Trigonal LiLuAg2P2 from first principles

LiLuAg2P2 was derived from LiLaAg2P2 (P-3m1; itself a constructed crystal) by replacing La by Lu.

How was it computed?
HSE06: hybrid DFT (VASP), gave the structure
r2SCAN: meta-GGA DFT (VASP), relaxed for itself
MACE-MPA-0: machine-learned potential, relaxed for itself

Computing times, on virtual CPUs of a shared Intel Xeon server
Method | k-points | One run
HSE06 (VASP) | 4×4×3 | 5 min on 6 CPUs
r2SCAN (VASP) | 7×7×4 | 2 min on 1 CPU
revTPSS (VASP) | 7×7×4 | 7.4 min on 1 CPU
Hartree-Fock (VASP) | 4×4×2 | 4.8 min on 4 CPUs
MACE-MPA-0 | n/a | under 1 s on 1 CPU
One run is the wall time to compute the 6-atom cell from scratch, at fixed geometry with those k-points, plus any analysis of its bands, orbitals and charges, which differs between methods. Semilocal runs correct the energies, forces and stresses of HSE06 (VASP) for a coarse k-mesh, and a single run's time leaves them out.

The formation energy's elemental references include orthorhombic P. The HSE06 k-mesh is coarse, which can put its gap about 0.05 eV off.

Where are the atoms?
data_LiLuAg2P2
_symmetry_space_group_name_H-M 'P-3m1'
_symmetry_Int_Tables_number 164
_cell_length_a 4.204
_cell_length_b 4.204
_cell_length_c 6.748
_cell_angle_alpha 90
_cell_angle_beta 90
_cell_angle_gamma 120
loop_
_atom_site_label
_atom_site_fract_x
_atom_site_fract_y
_atom_site_fract_z
Li1 0 0 0
P1 0.6667 0.3333 0.2725
Ag1 0.3333 0.6667 0.1557
Lu1 0 0 0.5

What does the calculation predict?
Band gap (eV): HSE06 gives 0.66, r2SCAN gives 0.29
Formation energy (eV/atom): HSE06 gives −0.681, r2SCAN gives −0.678, MACE-MPA-0 gives −0.608
Volume per atom (Å³): HSE06 gives 17.21, r2SCAN gives 17.12, MACE-MPA-0 gives 17.29
Bulk modulus (GPa): MACE-MPA-0 gives 92

In HSE06 the valence edge is mainly P p and Ag d. Hartree-Fock typically makes a semiconductor's gap 5.9 eV too wide. Hartree-Fock in the program VASP disagrees on the band gap, giving 5.63 eV. PBEsol in the program VASP disagrees on the band gap, giving 0.00 eV.

What is known of its stability?
At 0 K, PBEsol in the program VASP finds no imaginary vibration at the zone centre, though MACE-MPA-0 finds a vibration that is very soft or unstable.